Relaxed crystal structures

Pd2S3 (Pmmn), relaxed in vdW-DF3-opt2:
{"group": "Pmmn", "origin": 2, "cell": {"a": 5.735, "b": 5.805, "c": 6.335}, "sites": [["Pd", "4c", 0, 0, 0], ["S", "2a", 0.25, 0.25, 0.2025], ["S", "4e", 0.25, 0.0684, 0.7154]]}

B2S3 (Cm), relaxed in vdW-DF3-opt2:
{"group": "Cm", "cell": {"a": 10.803, "b": 18.731, "c": 3.933, "beta": 118.01}, "sites": [["B", "4b", 0.4394, 0.0826, 0], ["B", "4b", 0.6631, 0.177, 0.023], ["B", "4b", 0.4101, 0.2397, 0.0168], ["S", "4b", 0.6083, 0.0848, 0.016], ["S", "4b", 0.5764, 0.2589, 0.0223], ["S", "4b", 0.3262, 0.1557, -0.0089], ["S", "4b", 0.8324, 0.1737, 0.0227], ["S", "2a", 0.3459, 0, -0.0204]]}

Al2S3 (R3m), relaxed in vdW-DF3-opt2:
{"group": "R3m", "cell": {"a": 3.568, "c": 26.394}, "sites": [["S", "3a", 0, 0, 0], ["Al", "3a", 0, 0, 0.7045], ["S", "3a", 0, 0, 0.7881], ["Al", "3a", 0, 0, 0.5102], ["S", "3a", 0, 0, 0.2204]]}

Al2S3 (P31c), relaxed in vdW-DF3-opt2:
{"group": "P31c", "cell": {"a": 9.432, "c": 18.206}, "sites": [["S", "2b", "1/3", "2/3", 0], ["S", "6c", 0.4765, 0.096, 0.0002], ["S", "6c", 0.1896, 0.2391, 0.0021], ["Al", "2a", 0, 0, 0.0567], ["Al", "6c", 0.1421, 0.4301, 0.0562], ["Al", "6c", 0.8571, 0.571, 0.0559], ["S", "2a", 0, 0, 0.1774], ["S", "6c", 0.1425, 0.4298, 0.1772], ["S", "6c", 0.8573, 0.571, 0.177], ["Al", "2b", "1/3", "2/3", 0.7581], ["Al", "6c", 0.8098, 0.761, 0.2576], ["Al", "6c", 0.5226, 0.9043, 0.2584], ["S", "2b", "1/3", "2/3", 0.322], ["S", "6c", 0.4764, 0.0963, 0.3213], ["S", "6c", 0.1895, 0.239, 0.32]]}

B2S3 (Cm), relaxed in vdW-DF3-opt2:
{"group": "Cm", "cell": {"a": 5.436, "b": 9.414, "c": 3.893, "beta": 118.48}, "sites": [["B", "4b", 0.5, 0.1663, 0], ["S", "2a", 0.3241, 0, -0.0138], ["S", "4b", 0.8342, 0.1643, -0.0053]]}

B2S3 (P-6c2), relaxed in vdW-DF3-opt2:
{"group": "P-6c2", "cell": {"a": 14.377, "c": 7.161}, "sites": [["B", "2d", "1/3", "2/3", 0.25], ["B", "2f", "2/3", "1/3", 0.25], ["B", "6k", 0.4767, 0.0949, 0.25], ["B", "6k", 0.1897, 0.2385, 0.25], ["B", "6k", 0.8096, 0.7611, 0.25], ["B", "6k", 0.5239, 0.9042, 0.25], ["S", "6k", 0.0952, 0.9543, 0.25], ["S", "6k", 0.2361, 0.3819, 0.25], ["S", "6k", 0.3793, 0.8101, 0.25], ["S", "6k", 0.5227, 0.2381, 0.25], ["S", "6k", 0.6653, 0.6668, 0.25], ["S", "6k", 0.8071, 0.0945, 0.25], ["S", "6k", 0.9515, 0.5256, 0.25]]}

Al2S3 (P321), relaxed in vdW-DF3-opt2:
{"group": "P321", "cell": {"a": 9.435, "c": 18.464}, "sites": [["S", "2d", "1/3", "2/3", 0.0915], ["S", "6g", 0.4765, 0.0959, 0.0918], ["S", "6g", 0.1898, 0.2389, 0.0931], ["Al", "2c", 0, 0, 0.1486], ["Al", "6g", 0.1423, 0.4298, 0.1483], ["Al", "6g", 0.8572, 0.5712, 0.1482], ["S", "2c", 0, 0, 0.2665], ["S", "6g", 0.1426, 0.4296, 0.2663], ["S", "6g", 0.8572, 0.5711, 0.2663], ["Al", "2d", "1/3", "2/3", 0.6513], ["Al", "6g", 0.8097, 0.7612, 0.3481], ["Al", "6g", 0.5228, 0.9044, 0.3488], ["S", "2d", "1/3", "2/3", 0.4096], ["S", "6g", 0.4762, 0.0959, 0.4091], ["S", "6g", 0.1897, 0.2388, 0.408]]}

Ga2S3 (P321), relaxed in vdW-DF3-opt2:
{"group": "P321", "cell": {"a": 9.566, "c": 18.611}, "sites": [["S", "2d", "1/3", "2/3", 0.0898], ["S", "6g", 0.4766, 0.096, 0.0902], ["S", "6g", 0.1897, 0.2393, 0.0916], ["Ga", "2c", 0, 0, 0.1478], ["Ga", "6g", 0.1422, 0.4302, 0.1478], ["Ga", "6g", 0.8571, 0.5714, 0.1476], ["S", "2c", 0, 0, 0.2664], ["S", "6g", 0.1427, 0.4298, 0.2665], ["S", "6g", 0.8572, 0.571, 0.2665], ["Ga", "2d", "1/3", "2/3", 0.6499], ["Ga", "6g", 0.8099, 0.7609, 0.3486], ["Ga", "6g", 0.5224, 0.9044, 0.35], ["S", "2d", "1/3", "2/3", 0.4123], ["S", "6g", 0.4761, 0.0961, 0.4116], ["S", "6g", 0.1892, 0.2389, 0.4101]]}

Al2S3 (R32), relaxed in vdW-DF3-opt2:
{"group": "R32", "cell": {"a": 9.435, "c": 55.404}, "sites": [["S", "6c", 0, 0, 0.6973], ["S", "18f", 0.5237, 0.9046, 0.0306], ["S", "18f", 0.8106, 0.7616, 0.031], ["Al", "6c", 0, 0, 0.0497], ["Al", "18f", 0.1429, 0.4286, 0.0493], ["Al", "18f", 0.8575, 0.5706, 0.0495], ["S", "6c", 0, 0, 0.089], ["S", "18f", 0.1427, 0.428, 0.0886], ["S", "18f", 0.857, 0.5708, 0.0888], ["Al", "6c", 0, 0, 0.449], ["Al", "18f", 0.1906, 0.2379, 0.1163], ["Al", "18f", 0.4762, 0.0961, 0.1162], ["S", "6c", 0, 0, 0.8032], ["S", "18f", 0.5227, 0.9047, 0.136], ["S", "18f", 0.8094, 0.7621, 0.1364]]}

Al2S3 (I41/amd), relaxed in vdW-DF3-opt2:
{"group": "I4_1/amd", "origin": 2, "cell": {"a": 7.04, "c": 29.956}, "sites": [["Al", "8c", 0, 0, 0], ["Al", "8e", 0, 0.25, 0.2047], ["Al", "16h", 0, 0.0212, 0.668], ["S", "16h", 0, 0.0076, 0.7493], ["S", "16h", 0, 0.0099, 0.0785], ["S", "16h", 0, 0.0203, 0.4132]]}
